Relaxed structures from a DFT study of SiCl3I adsorbed on Co/Si-terminated CoSi(100)

They can include metastable forms and reference structures, such as a clean host or a free molecule. Learned potentials proposed many of the starting structures, and made any amorphous part.

A slab (Cl3Co48ISi49), relaxed in rev-vdW-DF2 with the first 48 atoms held:
101
Lattice="12.4992 0 0 -3.1248 9.3744 0 0 0 27.5" pbc="T T F"
Co 0 2.219 6
Co 6.25 2.219 6
Co 3.125 5.344 6
Co 9.374 5.344 6
Co 0 8.469 6
Co 6.25 8.469 6
Si 0.983 0 6.055
Si 7.232 0 6.055
Si 4.107 3.125 6.055
Si 10.357 3.125 6.055
Si 0.983 6.25 6.055
Si 7.232 6.25 6.055
Si 4.687 0.58 6.874
Si 10.937 0.58 6.874
Co 2.468 1.562 6.929
Co 8.718 1.562 6.929
Si 1.562 3.704 6.874
Si 7.812 3.704 6.874
Co -0.657 4.687 6.929
Co 5.593 4.687 6.929
Si -1.562 6.829 6.874
Si 4.687 6.829 6.874
Co 2.468 7.812 6.929
Co 8.718 7.812 6.929
Co 4.687 2.468 8.21
Co 10.937 2.468 8.21
Co 1.562 5.593 8.21
Co 7.812 5.593 8.21
Co -1.562 8.718 8.21
Co 4.687 8.718 8.21
Si 0.58 1.562 8.264
Si 6.829 1.562 8.264
Si 3.704 4.687 8.264
Si 9.954 4.687 8.264
Si 0.58 7.812 8.264
Si 6.829 7.812 8.264
Co 5.344 0 9.138
Co 11.594 0 9.138
Si 3.125 0.983 9.084
Si 9.374 0.983 9.084
Co 2.219 3.125 9.138
Co 8.469 3.125 9.138
Si 0 4.107 9.084
Si 6.25 4.107 9.084
Co -0.906 6.25 9.138
Co 5.344 6.25 9.138
Si 3.125 7.232 9.084
Si 9.374 7.232 9.084
Co 0.013 2.211 10.428
Co 6.259 2.226 10.427
Co 3.14 5.34 10.43
Co 9.394 5.348 10.425
Co 0.016 8.465 10.423
Co 6.261 8.461 10.425
Si 0.987 0.002 10.488
Si 7.23 0 10.481
Si 4.107 3.129 10.5
Si 10.361 3.119 10.489
Si 0.987 6.244 10.492
Si 7.237 6.249 10.483
Si 4.69 0.574 11.305
Si 10.952 0.566 11.32
Co 2.483 1.534 11.315
Co 8.725 1.542 11.291
Si 1.57 3.687 11.307
Si 7.821 3.698 11.301
Co -0.635 4.651 11.313
Co 5.603 4.682 11.339
Si -1.536 6.816 11.29
Si 4.694 6.816 11.322
Co 2.483 7.789 11.307
Co 8.734 7.803 11.326
Co 4.726 2.491 12.618
Co 10.974 2.467 12.611
Co 1.613 5.609 12.612
Co 7.864 5.612 12.593
Co -1.511 8.73 12.6
Co 4.723 8.744 12.598
Si 6.853 1.552 12.839
Si 9.994 4.652 12.843
Si 0.612 7.797 12.846
Si 6.835 7.778 12.766
Si 0.592 1.508 12.861
Si 3.734 4.667 12.863
Si 9.423 0.95 13.428
Co 2.2 3.063 13.413
Co 8.463 3.075 13.412
Co -0.894 6.186 13.393
Si 9.502 7.143 13.426
Co 2.21 9.328 13.412
Si 3.216 0.944 13.48
Si 0.097 4.054 13.475
Si 6.358 4.061 13.473
Co 5.35 6.196 13.504
Si 3.2 7.208 13.46
Co 8.444 9.245 13.515
Cl 5.589 6.786 15.941
I 8.438 9.29 16.097
Cl 8.651 5.583 16.593
Si 7.4 7.162 16.906
Cl 6.999 7.379 18.9

A slab (Cl3Co48ISi49), relaxed in rev-vdW-DF2 with the first 48 atoms held:
101
Lattice="12.4992 0 0 -3.1248 9.3744 0 0 0 27.5" pbc="T T F"
Co 0 2.219 6
Co 6.25 2.219 6
Co 3.125 5.344 6
Co 9.374 5.344 6
Co 0 8.469 6
Co 6.25 8.469 6
Si 0.983 0 6.055
Si 7.232 0 6.055
Si 4.107 3.125 6.055
Si 10.357 3.125 6.055
Si 0.983 6.25 6.055
Si 7.232 6.25 6.055
Si 4.687 0.58 6.874
Si 10.937 0.58 6.874
Co 2.468 1.562 6.929
Co 8.718 1.562 6.929
Si 1.562 3.704 6.874
Si 7.812 3.704 6.874
Co -0.657 4.687 6.929
Co 5.593 4.687 6.929
Si -1.562 6.829 6.874
Si 4.687 6.829 6.874
Co 2.468 7.812 6.929
Co 8.718 7.812 6.929
Co 4.687 2.468 8.21
Co 10.937 2.468 8.21
Co 1.562 5.593 8.21
Co 7.812 5.593 8.21
Co -1.562 8.718 8.21
Co 4.687 8.718 8.21
Si 0.58 1.562 8.264
Si 6.829 1.562 8.264
Si 3.704 4.687 8.264
Si 9.954 4.687 8.264
Si 0.58 7.812 8.264
Si 6.829 7.812 8.264
Co 5.344 0 9.138
Co 11.594 0 9.138
Si 3.125 0.983 9.084
Si 9.374 0.983 9.084
Co 2.219 3.125 9.138
Co 8.469 3.125 9.138
Si 0 4.107 9.084
Si 6.25 4.107 9.084
Co -0.906 6.25 9.138
Co 5.344 6.25 9.138
Si 3.125 7.232 9.084
Si 9.374 7.232 9.084
Co 0.013 2.211 10.428
Co 6.259 2.225 10.427
Co 3.14 5.34 10.43
Co 9.394 5.348 10.425
Co 0.016 8.465 10.423
Co 6.261 8.461 10.425
Si 0.988 0.002 10.488
Si 7.23 0 10.482
Si 4.107 3.129 10.5
Si 10.361 3.119 10.489
Si 0.988 6.244 10.492
Si 7.237 6.249 10.483
Si 4.691 0.574 11.305
Si 10.953 0.566 11.32
Co 2.483 1.534 11.315
Co 8.725 1.542 11.291
Si 1.57 3.687 11.307
Si 7.821 3.697 11.301
Co -0.635 4.651 11.313
Co 5.603 4.682 11.339
Si -1.536 6.816 11.29
Si 4.694 6.816 11.322
Co 2.484 7.789 11.307
Co 8.734 7.803 11.327
Co 4.726 2.491 12.618
Co 10.974 2.467 12.611
Co 1.614 5.609 12.612
Co 7.865 5.611 12.593
Co -1.51 8.73 12.6
Co 4.723 8.744 12.598
Si 6.853 1.552 12.839
Si 9.994 4.652 12.843
Si 0.612 7.797 12.846
Si 6.835 7.778 12.767
Si 0.593 1.508 12.861
Si 3.735 4.668 12.863
Si 9.424 0.95 13.429
Co 2.2 3.064 13.413
Co 8.463 3.075 13.412
Co -0.893 6.186 13.393
Si 9.502 7.143 13.426
Co 2.21 9.328 13.412
Si 3.216 0.944 13.48
Si 0.098 4.054 13.475
Si 6.358 4.061 13.474
Co 5.35 6.197 13.503
Si 3.201 7.208 13.461
Co 8.445 9.246 13.515
Cl 5.599 6.794 15.949
I 8.446 9.296 16.097
Cl 8.661 5.591 16.599
Si 7.41 7.169 16.913
Cl 7.013 7.388 18.907

A slab (Cl3Co48ISi49), relaxed in rev-vdW-DF2 with the first 48 atoms held:
101
Lattice="12.4992 0 0 -3.1248 9.3744 0 0 0 27.5" pbc="T T F"
Co 0 2.219 6
Co 6.25 2.219 6
Co 3.125 5.344 6
Co 9.374 5.344 6
Co 0 8.469 6
Co 6.25 8.469 6
Si 0.983 0 6.055
Si 7.232 0 6.055
Si 4.107 3.125 6.055
Si 10.357 3.125 6.055
Si 0.983 6.25 6.055
Si 7.232 6.25 6.055
Si 4.687 0.58 6.874
Si 10.937 0.58 6.874
Co 2.468 1.562 6.929
Co 8.718 1.562 6.929
Si 1.562 3.704 6.874
Si 7.812 3.704 6.874
Co -0.657 4.687 6.929
Co 5.593 4.687 6.929
Si -1.562 6.829 6.874
Si 4.687 6.829 6.874
Co 2.468 7.812 6.929
Co 8.718 7.812 6.929
Co 4.687 2.468 8.21
Co 10.937 2.468 8.21
Co 1.562 5.593 8.21
Co 7.812 5.593 8.21
Co -1.562 8.718 8.21
Co 4.687 8.718 8.21
Si 0.58 1.562 8.264
Si 6.829 1.562 8.264
Si 3.704 4.687 8.264
Si 9.954 4.687 8.264
Si 0.58 7.812 8.264
Si 6.829 7.812 8.264
Co 5.344 0 9.138
Co 11.594 0 9.138
Si 3.125 0.983 9.084
Si 9.374 0.983 9.084
Co 2.219 3.125 9.138
Co 8.469 3.125 9.138
Si 0 4.107 9.084
Si 6.25 4.107 9.084
Co -0.906 6.25 9.138
Co 5.344 6.25 9.138
Si 3.125 7.232 9.084
Si 9.374 7.232 9.084
Co 0.014 2.212 10.425
Co 6.268 2.222 10.433
Co 3.134 5.341 10.427
Co 9.396 5.336 10.418
Co 0.011 8.464 10.428
Co 6.26 8.473 10.43
Si 7.235 0.003 10.499
Si 4.106 3.123 10.487
Si 10.366 3.119 10.488
Si 0.983 6.246 10.494
Si 7.237 6.257 10.47
Si -2.141 9.371 10.493
Si 4.692 0.563 11.307
Si 10.948 0.569 11.305
Co 2.483 1.534 11.315
Co 8.729 1.554 11.346
Si 1.569 3.692 11.305
Si 7.846 3.693 11.299
Co -0.632 4.658 11.309
Co 5.59 4.69 11.31
Si -1.556 6.816 11.304
Si 4.697 6.823 11.323
Co 2.484 7.786 11.311
Co 8.735 7.784 11.301
Co 4.721 2.479 12.599
Co 10.982 2.485 12.611
Co 1.609 5.615 12.621
Co 7.858 5.606 12.564
Co -1.526 8.73 12.612
Co 4.726 8.725 12.623
Si 0.604 1.536 12.848
Si 6.858 1.518 12.85
Si 3.72 4.663 12.835
Si 9.974 4.66 12.808
Si 0.597 7.791 12.845
Si 6.853 7.771 12.818
Co 2.208 3.068 13.412
Si 6.33 4.024 13.359
Co -0.925 6.188 13.411
Co 2.205 9.315 13.425
Co 8.453 9.311 13.409
Si 3.213 0.938 13.481
Si 9.478 0.926 13.478
Co 8.451 3.067 13.499
Si 0.093 4.066 13.477
Co 5.362 6.14 13.512
Si 3.201 7.196 13.467
Si 9.457 7.182 13.469
Cl 8.689 3.61 15.917
I 5.828 6.229 16.052
Cl 5.607 2.556 16.61
Si 6.896 4.113 16.868
Cl 7.349 4.383 18.843

A slab (Cl3Co48ISi49), relaxed in rev-vdW-DF2 with the first 48 atoms held:
101
Lattice="12.4992 0 0 -3.1248 9.3744 0 0 0 27.5" pbc="T T F"
Co 0 2.219 6
Co 6.25 2.219 6
Co 3.125 5.344 6
Co 9.374 5.344 6
Co 0 8.469 6
Co 6.25 8.469 6
Si 0.983 0 6.055
Si 7.232 0 6.055
Si 4.107 3.125 6.055
Si 10.357 3.125 6.055
Si 0.983 6.25 6.055
Si 7.232 6.25 6.055
Si 4.687 0.58 6.874
Si 10.937 0.58 6.874
Co 2.468 1.562 6.929
Co 8.718 1.562 6.929
Si 1.562 3.704 6.874
Si 7.812 3.704 6.874
Co -0.657 4.687 6.929
Co 5.593 4.687 6.929
Si -1.562 6.829 6.874
Si 4.687 6.829 6.874
Co 2.468 7.812 6.929
Co 8.718 7.812 6.929
Co 4.687 2.468 8.21
Co 10.937 2.468 8.21
Co 1.562 5.593 8.21
Co 7.812 5.593 8.21
Co -1.562 8.718 8.21
Co 4.687 8.718 8.21
Si 0.58 1.562 8.264
Si 6.829 1.562 8.264
Si 3.704 4.687 8.264
Si 9.954 4.687 8.264
Si 0.58 7.812 8.264
Si 6.829 7.812 8.264
Co 5.344 0 9.138
Co 11.594 0 9.138
Si 3.125 0.983 9.084
Si 9.374 0.983 9.084
Co 2.219 3.125 9.138
Co 8.469 3.125 9.138
Si 0 4.107 9.084
Si 6.25 4.107 9.084
Co -0.906 6.25 9.138
Co 5.344 6.25 9.138
Si 3.125 7.232 9.084
Si 9.374 7.232 9.084
Co 0.013 2.211 10.424
Co 6.264 2.215 10.425
Co 3.139 5.336 10.428
Co 9.384 5.349 10.427
Co 0.019 8.473 10.424
Co 6.264 8.465 10.431
Si 0.988 -0.001 10.484
Si 4.112 3.126 10.49
Si 10.354 3.122 10.482
Si 0.988 6.246 10.485
Si 7.231 6.253 10.5
Si 4.112 9.369 10.494
Si 4.712 0.567 11.294
Si 10.943 0.566 11.321
Co 8.734 1.538 11.311
Co 2.484 1.553 11.328
Si 1.58 3.691 11.317
Si 7.815 3.697 11.305
Co -0.649 4.666 11.288
Co 5.607 4.659 11.317
Si -1.553 6.822 11.297
Si 4.695 6.813 11.308
Co 2.489 7.778 11.311
Co 8.727 7.806 11.336
Co 4.735 2.481 12.607
Co 10.976 2.492 12.597
Co 1.6 5.599 12.603
Co 7.85 5.614 12.616
Co -1.509 8.733 12.594
Co 4.738 8.734 12.615
Si 0.588 1.527 12.769
Si 6.861 1.546 12.85
Si 9.977 4.674 12.835
Si 0.62 7.777 12.844
Si 3.714 4.637 12.858
Si 6.859 7.794 12.864
Si 3.245 0.893 13.435
Co 8.46 3.077 13.413
Si 0.057 4.08 13.417
Co -0.912 6.199 13.406
Co 5.325 6.189 13.414
Co 2.227 9.311 13.398
Si 9.458 0.96 13.472
Co 2.193 3 13.515
Si 6.341 4.068 13.482
Si 3.221 7.18 13.473
Si 9.48 7.179 13.465
Co 8.472 9.325 13.499
Cl 12.259 0.176 15.983
I 2.295 2.996 16.102
Cl 11.105 3.252 16.6
Si 0.165 1.982 16.928
Cl 0.376 1.609 18.926

A slab (Cl3Co48ISi49), relaxed in rev-vdW-DF2 with the first 48 atoms held:
101
Lattice="12.4992 0 0 -3.1248 9.3744 0 0 0 27.5" pbc="T T F"
Co 0 2.219 6
Co 6.25 2.219 6
Co 3.125 5.344 6
Co 9.374 5.344 6
Co 0 8.469 6
Co 6.25 8.469 6
Si 0.983 0 6.055
Si 7.232 0 6.055
Si 4.107 3.125 6.055
Si 10.357 3.125 6.055
Si 0.983 6.25 6.055
Si 7.232 6.25 6.055
Si 4.687 0.58 6.874
Si 10.937 0.58 6.874
Co 2.468 1.562 6.929
Co 8.718 1.562 6.929
Si 1.562 3.704 6.874
Si 7.812 3.704 6.874
Co -0.657 4.687 6.929
Co 5.593 4.687 6.929
Si -1.562 6.829 6.874
Si 4.687 6.829 6.874
Co 2.468 7.812 6.929
Co 8.718 7.812 6.929
Co 4.687 2.468 8.21
Co 10.937 2.468 8.21
Co 1.562 5.593 8.21
Co 7.812 5.593 8.21
Co -1.562 8.718 8.21
Co 4.687 8.718 8.21
Si 0.58 1.562 8.264
Si 6.829 1.562 8.264
Si 3.704 4.687 8.264
Si 9.954 4.687 8.264
Si 0.58 7.812 8.264
Si 6.829 7.812 8.264
Co 5.344 0 9.138
Co 11.594 0 9.138
Si 3.125 0.983 9.084
Si 9.374 0.983 9.084
Co 2.219 3.125 9.138
Co 8.469 3.125 9.138
Si 0 4.107 9.084
Si 6.25 4.107 9.084
Co -0.906 6.25 9.138
Co 5.344 6.25 9.138
Si 3.125 7.232 9.084
Si 9.374 7.232 9.084
Co 0.011 2.229 10.428
Co 6.261 2.209 10.43
Co 3.145 5.344 10.423
Co 9.39 5.34 10.429
Co 0.013 8.463 10.425
Co 6.265 8.465 10.423
Si 0.98 0.003 10.477
Si 7.237 0.001 10.488
Si 4.112 3.118 10.491
Si 10.357 3.131 10.503
Si 0.988 6.249 10.482
Si 7.237 6.242 10.492
Si 4.703 0.563 11.325
Si 10.94 0.574 11.305
Co 2.476 1.543 11.292
Co 8.733 1.532 11.316
Si 1.573 3.698 11.302
Si 7.82 3.685 11.307
Co 5.616 4.649 11.313
Co -0.65 4.689 11.349
Si -1.556 6.817 11.321
Si 4.713 6.817 11.288
Co 2.485 7.801 11.319
Co 8.73 7.789 11.303
Co 4.724 2.466 12.616
Co 10.977 2.489 12.621
Co 1.614 5.612 12.591
Co 7.867 5.607 12.613
Co -1.534 8.742 12.586
Co 4.738 8.73 12.604
Si 0.606 1.551 12.842
Si 3.743 4.653 12.842
Si 0.581 7.779 12.766
Si 6.862 7.797 12.846
Si 6.839 1.505 12.859
Si 9.986 4.664 12.87
Si 3.169 0.948 13.433
Co 2.212 3.079 13.413
Co 8.45 3.061 13.411
Co 5.358 6.186 13.387
Si 3.251 7.141 13.413
Co 8.461 9.326 13.413
Si 9.467 0.941 13.48
Si 0.11 4.06 13.479
Si 6.348 4.053 13.473
Co -0.891 6.191 13.531
Si 9.444 7.209 13.454
Co 2.184 9.242 13.514
Cl 2.18 9.304 15.931
I -0.711 6.78 16.067
Cl 2.941 6.119 16.688
Si 1.514 7.564 16.903
Cl 1.316 8.079 18.874
